Relaxed structures: CuFeI4

In CuFeI4, one Fe atom in 6 was replaced by Co or Cd. All runs used one cell of 36 atoms, in which the atoms and the lattice relaxed.

CuFeI4 (C2), spin-polarized, relaxed in r2SCAN:
{"group": "C2", "cell": {"a": 8.806, "b": 11.49, "c": 6.229, "beta": 134.95}, "sites": [["Cu", "2a", 0, 0.0005, 0], ["Fe", "2b", 0, 0.2495, 0.5], ["I", "4c", 0.2371, 0.125, 0.9831], ["I", "4c", 0.2454, 0.375, 0.5101]]}

Co substituting for Fe in CuFeI4 (C2), 1 in 6, spin-polarized, relaxed in r2SCAN:
{"group": "C2", "cell": {"a": 19.698, "b": 11.468, "c": 12.422, "beta": 108.26}, "sites": [["Co", "2a", 0, 0.0806, 0], ["Cu", "4c", 0.001, 0.3301, 0.7539], ["Cu", "4c", 0.1662, 0.8355, 0.0845], ["Cu", "4c", 0.167, 0.8327, 0.5841], ["Fe", "2b", 0, 0.0842, 0.5], ["Fe", "4c", 0.1663, 0.5845, 0.8336], ["Fe", "4c", 0.1666, 0.5843, 0.3335], ["I", "4c", 0.0784, 0.2047, 0.9163], ["I", "4c", 0.0787, 0.2086, 0.4148], ["I", "4c", 0.0808, 0.9568, 0.1591], ["I", "4c", 0.0818, 0.9592, 0.6586], ["I", "4c", 0.0838, 0.4602, 0.6753], ["I", "4c", 0.0853, 0.4587, 0.1748], ["I", "4c", 0.0875, 0.7082, 0.418], ["I", "4c", 0.0876, 0.7108, 0.9173], ["I", "4c", 0.246, 0.7092, 0.2499], ["I", "4c", 0.2461, 0.7082, 0.7503], ["I", "4c", 0.247, 0.4575, 0.9918], ["I", "4c", 0.2485, 0.4587, 0.4921]]}

Co substituting for Fe in CuFeI4 (C2), 1 in 6, spin-polarized, relaxed in PBEsol:
{"group": "C2", "cell": {"a": 18.979, "b": 11.239, "c": 12.005, "beta": 108.61}, "sites": [["Co", "2b", 0, 0.4176, 0.5], ["Cu", "4c", 0.0011, 0.6636, 0.2525], ["Cu", "4c", 0.1658, 0.1681, 0.5839], ["Cu", "4c", 0.1668, 0.1655, 0.0839], ["Fe", "2a", 0, 0.4187, 0], ["Fe", "4c", 0.1663, 0.9182, 0.8329], ["Fe", "4c", 0.1666, 0.9182, 0.333], ["I", "4c", 0.0802, 0.2923, 0.6621], ["I", "4c", 0.0821, 0.2927, 0.1642], ["I", "4c", 0.0827, 0.5393, 0.42], ["I", "4c", 0.083, 0.0413, 0.9154], ["I", "4c", 0.0834, 0.542, 0.918], ["I", "4c", 0.0834, 0.0428, 0.4146], ["I", "4c", 0.0839, 0.7925, 0.1693], ["I", "4c", 0.0845, 0.7915, 0.6689], ["I", "4c", 0.2473, 0.7904, 0.4968], ["I", "4c", 0.2485, 0.7919, 0.9972], ["I", "4c", 0.2494, 0.5401, 0.7487], ["I", "4c", 0.2498, 0.0414, 0.7507]]}

Cd substituting for Fe in CuFeI4 (C2), 1 in 6, spin-polarized, relaxed in r2SCAN:
{"group": "C2", "cell": {"a": 19.697, "b": 11.561, "c": 12.478, "beta": 108.59}, "sites": [["Cd", "2b", 0, 0.4168, 0.5], ["Cu", "4c", 0.0044, 0.6673, 0.25], ["Cu", "4c", 0.1671, 0.166, 0.0832], ["Cu", "4c", 0.1679, 0.1652, 0.5914], ["Fe", "2a", 0, 0.4179, 0], ["Fe", "4c", 0.1669, 0.914, 0.8348], ["Fe", "4c", 0.1677, 0.9202, 0.3323], ["I", "4c", 0.0771, 0.5445, 0.9158], ["I", "4c", 0.0819, 0.2916, 0.1569], ["I", "4c", 0.0834, 0.7903, 0.6772], ["I", "4c", 0.0845, 0.8005, 0.1712], ["I", "4c", 0.0872, 0.2809, 0.6761], ["I", "4c", 0.0882, 0.5501, 0.4117], ["I", "4c", 0.0888, 0.0382, 0.9197], ["I", "4c", 0.0905, 0.0435, 0.4196], ["I", "4c", 0.247, 0.0455, 0.2513], ["I", "4c", 0.2479, 0.0333, 0.7512], ["I", "4c", 0.2487, 0.7894, 0.9941], ["I", "4c", 0.2496, 0.7922, 0.4872]]}

Cd substituting for Fe in CuFeI4 (C2), 1 in 6, spin-polarized, relaxed in PBEsol:
{"group": "C2", "cell": {"a": 18.978, "b": 11.39, "c": 11.947, "beta": 108.56}, "sites": [["Cd", "2b", 0, 0.4162, 0.5], ["Cu", "4c", 0.004, 0.6684, 0.25], ["Cu", "4c", 0.1669, 0.1655, 0.0832], ["Cu", "4c", 0.1681, 0.1643, 0.5916], ["Fe", "2a", 0, 0.4191, 0], ["Fe", "4c", 0.1672, 0.9146, 0.8344], ["Fe", "4c", 0.1678, 0.9208, 0.3325], ["I", "4c", 0.0814, 0.5451, 0.9178], ["I", "4c", 0.0818, 0.2919, 0.1623], ["I", "4c", 0.0835, 0.7906, 0.6709], ["I", "4c", 0.084, 0.8012, 0.1655], ["I", "4c", 0.0845, 0.037, 0.9182], ["I", "4c", 0.0863, 0.0435, 0.4176], ["I", "4c", 0.0875, 0.2802, 0.6842], ["I", "4c", 0.093, 0.5505, 0.414], ["I", "4c", 0.2474, 0.5324, 0.2473], ["I", "4c", 0.2485, 0.5452, 0.7466], ["I", "4c", 0.2486, 0.7887, 0.9996], ["I", "4c", 0.2498, 0.7925, 0.4925]]}
